Relaxed structures: Rh2Ge on AlGaSb2(001)

The contact is strained to fit the semiconductor's face, in one or more orientations, and the learned potential PET-MAD chose the terminations. DFT then relaxed each cell, with the semiconductor's middle held.

A periodic cell with two interfaces (Al31Ga24Ge35Rh77Sb48), relaxed in r2SCAN:
215
Lattice="4.3582 8.7165 0 -8.7165 8.7165 0 2.2347 3.7741 38.7384" pbc="T T T"
Sb -2.179 4.358 0
Sb 2.179 4.358 0
Sb -6.537 8.716 0
Sb -2.179 8.716 0
Sb 2.179 8.716 0
Sb -2.179 13.075 0
Al -2.179 6.537 1.544
Al 2.179 6.537 1.544
Al -6.537 10.896 1.544
Al -2.179 10.896 1.544
Al 2.179 10.896 1.544
Al -2.179 15.254 1.544
Sb 0 2.179 3.088
Sb -4.358 6.537 3.088
Sb 0 6.537 3.088
Sb -4.358 10.896 3.088
Sb 0 10.896 3.088
Sb -4.358 15.254 3.088
Ga 0 4.358 4.62
Ga -4.358 8.716 4.62
Ga 0 8.716 4.62
Ga 4.358 8.716 4.62
Ga -4.358 13.075 4.62
Ga 0 13.075 4.62
Sb -2.179 4.358 6.152
Sb 2.179 4.358 6.152
Sb -6.537 8.716 6.152
Sb -2.179 8.716 6.152
Sb 2.179 8.716 6.152
Sb -2.179 13.075 6.152
Al -2.166 6.532 7.678
Al 2.307 6.565 7.72
Al -6.71 10.89 7.726
Al -2.266 10.895 7.706
Al 2.195 10.868 7.662
Al -2.133 15.263 7.733
Sb 0.055 6.98 9.063
Sb 4.236 10.252 9.248
Sb -4.482 10.708 9.238
Sb -0.025 10.964 9.154
Sb -4.288 6.63 9.273
Sb -4.263 15.087 9.344
Ga -4.725 12.811 10.819
Ga 0.195 13.138 10.76
Sb -1.38 3.572 10.909
Ga -3.867 8.741 11.003
Ga -0.26 8.947 10.954
Ga 0.523 5.449 11.085
Sb -2.121 11.635 11.868
Ga -4.69 15.48 11.976
Sb 2.249 8.812 12.232
Sb -2.149 6.429 12.321
Sb -7.373 10.87 12.275
Rh 2.307 4.746 12.529
Rh -2.026 9.033 12.744
Sb -1.688 16.478 12.695
Rh 0.331 7.018 13.314
Rh 3.088 11.166 13.277
Rh -3.935 12.75 13.347
Rh -0.265 14.161 13.315
Ge 0.865 11.987 13.52
Al 0.227 4.482 13.759
Al -3.755 10.352 14.01
Al 2.613 6.407 14.286
Rh -3.744 16.084 14.337
Al -0.093 9.351 14.408
Rh -1.402 11.629 14.428
Al -3.602 7.408 14.548
Rh -6.089 9.587 14.61
Ge -5.944 12.086 14.632
Rh -2.003 4.969 14.658
Ge -2.447 13.984 14.679
Ge 4.486 9.846 14.796
Rh 2.295 8.715 14.877
Ge -0.865 7.003 15.516
Rh -2.35 9.164 15.713
Al 0.024 13.502 15.718
Rh 1.229 11.129 15.824
Rh -1.313 15.783 15.926
Rh 0.284 3.42 15.972
Rh -4.724 13.954 15.967
Ge -4.64 9.326 16.69
Ge 1.688 5.243 16.753
Ge -3.945 16.308 16.771
Rh -2.993 6.566 16.896
Rh 0.247 8.671 16.875
Ge -1.005 10.961 16.881
Rh -5.842 11.516 16.998
Ge 2.522 12.877 16.991
Rh -2.144 13.194 16.956
Rh 3.624 9.811 17.105
Rh -0.374 5.869 17.857
Rh 2.701 7.155 17.935
Rh -3.17 10.76 18.033
Rh -2.326 17.641 17.995
Rh 0.376 12.686 18.104
Ge -4.272 12.913 18.336
Ge -0.835 14.872 18.262
Ge 0.921 2.369 18.44
Ge -1.584 7.954 18.476
Ge 1.818 9.402 18.59
Rh -4.065 8.273 18.936
Rh -3.296 15.141 18.899
Rh 2.015 4.644 19.059
Rh -0.59 10.188 19.138
Rh 2.951 11.891 19.113
Rh -2.676 5.802 19.796
Rh -5.462 10.85 19.789
Rh -1.904 12.671 19.773
Rh 0.642 7.558 19.942
Rh 4.123 9.118 19.869
Ge -0.289 5.201 20.352
Ge 3.13 6.835 20.351
Ge -2.178 17.363 20.448
Ge -3.065 10.566 20.488
Ge 0.533 12.337 20.537
Rh -1.018 15.181 20.685
Rh 0.754 2.895 20.842
Rh -1.931 8.393 20.82
Rh 1.621 10.114 20.849
Rh -4.461 13.31 20.772
Rh 1.742 5.373 21.708
Rh -3.572 15.809 21.745
Rh -4.488 8.987 21.77
Rh -0.996 10.864 21.847
Rh 2.624 12.544 21.841
Ge -3.337 6.789 22
Ge 0.144 8.665 22.129
Ge -2.412 13.641 22.088
Ge 3.643 10.263 22.235
Ge -5.937 11.874 22.172
Rh -0.779 6.379 22.586
Rh 2.6 7.959 22.675
Rh 0.008 13.328 22.75
Rh -3.596 11.481 22.809
Rh -2.691 18.372 22.783
Rh -2.285 8.953 23.531
Rh 1.308 10.689 23.477
Rh -1.362 15.824 23.485
Rh 0.504 3.641 23.677
Rh -4.909 14.084 23.769
Ge 1.332 6.191 23.892
Ge -3.933 16.272 24.108
Ge -4.722 9.317 24.215
Ge -1.165 11.024 24.296
Ge 2.605 13.002 24.256
Rh 1.478 15.118 24.375
Rh -2.253 13.241 24.509
Rh 0.205 8.422 24.572
Rh 3.707 9.722 24.647
Rh -5.707 11.596 24.674
Rh 0.496 12.433 25.396
Ge -0.563 14.666 25.453
Rh -2.462 17.543 25.545
Rh -3.23 10.684 25.61
Rh -0.258 5.882 25.715
Rh 2.423 7.349 25.778
Ge 5.295 11.132 25.817
Ge -1.826 8.015 25.904
Ge 1.632 10.02 25.861
Al 2.083 4.865 26.11
Ge -4.016 12.913 26.087
Rh 0.114 16.827 26.437
Rh 3.061 11.974 26.577
Rh -0.668 10.156 26.777
Al -4.237 16.491 26.987
Rh 1.51 14.364 27.066
Rh -2.28 14.884 27.065
Al 0.538 7.92 27.361
Rh -5.497 10.874 27.356
Al -0.476 12.909 27.576
Rh -4.918 14.283 27.804
Rh 4.906 10 27.888
Al -1.77 17.147 27.929
Al -3.351 9.874 27.958
Al -0.655 5.169 28.05
Rh -1.843 7.968 28.418
Rh -2.59 12.23 28.411
Rh 2.615 8.087 28.667
Sb 2.692 10.702 28.93
Sb 1.701 5.693 29.292
Sb -0.908 10.31 29.407
Sb -2.98 14.698 29.546
Sb 1.233 14.627 29.604
Sb -2.112 19.241 29.737
Ga -2.151 12.409 30.931
Ga -2.096 8.135 30.967
Ga 2.234 8.13 31.024
Ga 2.279 12.533 30.97
Ga -2.103 16.882 31.049
Ga 2.224 4.004 31.226
Sb 0.056 8.132 32.586
Sb -4.303 12.491 32.586
Sb 0.056 12.491 32.586
Sb 4.414 12.491 32.586
Sb -4.303 16.849 32.586
Sb 0.056 16.849 32.586
Al 0.056 5.953 34.131
Al -4.303 10.311 34.131
Al 0.056 10.311 34.131
Al 4.414 10.311 34.131
Al -4.303 14.67 34.131
Al 0.056 14.67 34.131
Sb 2.235 5.953 35.675
Sb -2.124 10.311 35.675
Sb 2.235 10.311 35.675
Sb -2.124 14.67 35.675
Sb 2.235 14.67 35.675
Sb -2.124 19.028 35.675
Ga -2.124 8.132 37.207
Ga 2.235 8.132 37.207
Ga -6.482 12.491 37.207
Ga -2.124 12.491 37.207
Ga 2.235 12.491 37.207
Ga -2.124 16.849 37.207

A periodic cell with two interfaces (Al31Ga25Ge42Rh86Sb48), relaxed in r2SCAN:
232
Lattice="4.3582 8.7165 0 -8.7165 8.7165 0 6.3752 0.0195 40.935" pbc="T T T"
Sb -2.179 4.358 0
Sb 2.179 4.358 0
Sb -6.537 8.716 0
Sb -2.179 8.716 0
Sb 2.179 8.716 0
Sb -2.179 13.075 0
Al -2.179 6.537 1.544
Al 2.179 6.537 1.544
Al -6.537 10.896 1.544
Al -2.179 10.896 1.544
Al 2.179 10.896 1.544
Al -2.179 15.254 1.544
Sb 0 2.179 3.088
Sb -4.358 6.537 3.088
Sb 0 6.537 3.088
Sb -4.358 10.896 3.088
Sb 0 10.896 3.088
Sb -4.358 15.254 3.088
Ga 0 4.358 4.62
Ga -4.358 8.717 4.62
Ga 0 8.716 4.62
Ga 4.358 8.716 4.62
Ga -4.358 13.075 4.62
Ga 0 13.075 4.62
Sb -2.179 4.358 6.152
Sb 2.179 4.358 6.152
Sb -6.537 8.716 6.152
Sb -2.179 8.716 6.152
Sb 2.179 8.716 6.152
Sb -2.179 13.075 6.152
Al 2.262 10.915 7.607
Al -2.163 6.547 7.712
Al -6.383 10.886 7.69
Al -2.405 10.879 7.689
Al -2.244 15.264 7.748
Al 2.205 6.501 7.758
Sb -0.033 10.812 8.89
Sb 0.092 2.306 9.119
Sb 0.012 6.487 9.299
Sb -4.354 6.585 9.257
Sb 4.348 6.557 9.435
Sb -4.42 11.006 9.463
Ga 0.126 12.932 10.412
Ga 3.603 8.937 10.474
Ga 0.314 8.816 10.611
Ga -0.072 4.322 10.926
Ga -4.872 8.666 10.955
Sb -2.216 8.963 11.638
Sb 2.093 11.844 12.009
Sb -2 12.846 11.973
Ga -3.147 15.399 11.996
Sb 2.049 2.685 12.281
Rh 2.017 9.225 12.354
Sb 2.039 6.579 12.782
Rh -6.373 8.702 12.998
Sb -1.764 6.44 13.075
Ga 4.308 9.334 13.173
Rh 0.435 4.536 13.521
Rh -1.981 10.711 13.514
Al -4.375 10.197 13.561
Al -4.128 13.012 13.75
Ge 0.108 9.419 13.864
Rh 4.362 6.743 14.213
Al 0.827 13.125 14.217
Ge -0.729 15.798 14.354
Rh 2.511 11.15 14.507
Rh -1.559 13.464 14.497
Rh 2.694 3.074 14.795
Rh 0.122 7.087 14.796
Al 2.464 8.213 15.185
Ge 0.44 2.5 15.268
Al -2.639 9.016 15.333
Al 2.496 5.481 15.444
Ge -1.115 4.76 15.484
Rh -2.877 6.537 15.547
Al 5.564 8.555 15.559
Rh -5.142 9.245 15.632
Ge -0.858 11.426 15.73
Rh -3.411 11.52 15.686
Rh 0.724 9.618 16.239
Ge -3.321 13.964 16.169
Rh 1.218 12.424 16.673
Rh -1.567 15.555 16.687
Rh 3.563 9.711 16.757
Rh 4.158 7.058 17.147
Ge -0.981 7.823 17.056
Rh 1.378 6.96 17.278
Rh 1.718 2.09 17.401
Rh 3.647 4.201 17.501
Ge 1.203 4.533 17.639
Rh -1.812 10.11 17.569
Ge -4.527 10.523 17.582
Rh -1.543 12.911 17.687
Rh -1.088 5.467 17.798
Rh -3.683 8.171 17.75
Ge 0.415 14.431 17.937
Ge 5.974 8.376 18.264
Ge 2.87 11.415 18.278
Ge 2.529 8.212 19.004
Ge 5.403 5.229 19.129
Ge -0.318 11.132 19.175
Rh -0.319 8.457 19.326
Rh 2.415 5.596 19.497
Rh 4.362 9.798 19.489
Rh -3.364 11.441 19.47
Rh -1.298 15.526 19.516
Rh 1.425 12.791 19.571
Rh 3.182 0.905 19.715
Rh 0.219 3.771 19.765
Rh -2.581 6.712 19.861
Ge -3.014 9.048 20.017
Ge 2.736 3.245 20.072
Ge -0.143 6.151 20.149
Rh 4.552 7.174 20.222
Rh 1.636 10.118 20.339
Rh -1.302 12.998 20.511
Rh 1.573 7.542 21.224
Rh -1.315 10.32 21.243
Rh 4.439 4.557 21.333
Ge 6.181 8.521 21.542
Ge 0.409 14.345 21.602
Ge 3.269 11.429 21.702
Rh 1.367 2.197 21.803
Rh -4.422 7.996 21.767
Rh -1.45 5.075 21.901
Rh -4.158 10.636 22.005
Rh 1.593 4.893 22.061
Rh -1.197 7.744 22.098
Rh 6.534 6.197 22.24
Rh 3.673 9.069 22.176
Rh 0.789 11.981 22.281
Ge 3.506 6.458 22.47
Ge 0.643 9.361 22.566
Ge -2.305 12.172 22.574
Ge 2.992 3.218 23.452
Ge -2.846 9.004 23.489
Ge 0.078 6.089 23.648
Rh 7.08 9.338 23.727
Rh 1.299 15.165 23.746
Rh 4.177 12.342 23.932
Rh 1.98 7.7 24.014
Rh 4.943 4.824 24.095
Rh 4.943 7.551 24.125
Rh -0.944 10.584 24.055
Rh 2.134 10.427 24.217
Rh -0.805 13.285 24.213
Ge 4.608 9.924 24.394
Ge 1.734 12.847 24.513
Ge -1.346 15.636 24.456
Rh 4.925 2.188 24.73
Rh 2.167 5.079 24.781
Rh -0.821 7.967 24.828
Rh 1.905 2.523 25.641
Rh -4.109 8.358 25.571
Ge 3.843 6.415 25.949
Ge 0.855 9.358 26.036
Ge -2.108 12.147 26.019
Rh -0.996 5.453 26.096
Rh 3.304 8.804 26.318
Rh 0.497 14.446 26.338
Rh 6.243 8.591 26.399
Rh 0.47 11.736 26.352
Rh 6.348 5.769 26.452
Rh 3.57 11.491 26.519
Rh 1.245 6.944 26.601
Rh -1.607 9.852 26.642
Rh 4.135 4.021 26.693
Ge -2.19 7.45 26.797
Ge 3.742 1.586 26.907
Ge 1.181 4.429 27.014
Ge 7.84 7.238 27.732
Ge 4.934 10.032 27.832
Ge 2.165 12.788 27.978
Rh 4.565 7.127 28.225
Al -0.515 13.136 28.234
Rh -3.57 8.948 28.29
Al -0.382 6.399 28.543
Ge 2.314 8.05 28.519
Rh 1.729 10.383 28.601
Rh -2.534 11.677 28.695
Rh 2.404 2.952 28.761
Ge -0.714 9.815 28.84
Ge 4.43 4.702 28.945
Rh 1.421 14.94 28.929
Rh 1.982 5.719 29.128
Rh 6.779 8.928 29.226
Rh 6.798 5.95 29.49
Al 4.359 1.79 30.079
Rh 4.418 10.537 30.112
Al 4.843 12.909 30.148
Rh 0.418 8.092 30.152
Al -0.035 16.397 30.359
Al 4.733 8.22 30.469
Rh 2.481 12.831 30.484
Rh -2.335 9.23 30.733
Rh 4.34 5.996 30.916
Sb 2.082 10.371 31.205
Sb -1.462 11.653 31.166
Sb -1.63 6.702 31.253
Sb 6.528 10.893 31.619
Sb 2 6.504 31.752
Sb 6.606 6.584 32.041
Ga 2.086 13.012 32.996
Ga -2.362 8.972 33.138
Ga 1.986 4.339 33.276
Ga 6.357 4.265 33.298
Ga 1.99 8.696 33.291
Ga 6.386 8.884 33.339
Sb 4.196 4.378 34.783
Sb -0.162 8.736 34.783
Sb 4.196 8.736 34.783
Sb 8.554 8.736 34.783
Sb -0.162 13.094 34.783
Sb 4.196 13.094 34.783
Al 4.196 2.199 36.327
Al -0.162 6.557 36.327
Al 4.196 6.557 36.327
Al 8.554 6.557 36.327
Al -0.162 10.915 36.327
Al 4.196 10.915 36.327
Sb 6.375 2.199 37.871
Sb 2.017 6.557 37.871
Sb 6.375 6.557 37.871
Sb 2.017 10.915 37.871
Sb 6.375 10.915 37.871
Sb 2.017 15.273 37.871
Ga 2.017 4.378 39.403
Ga 6.375 4.378 39.403
Ga -2.341 8.736 39.403
Ga 2.017 8.736 39.403
Ga 6.375 8.736 39.403
Ga 2.017 13.094 39.403
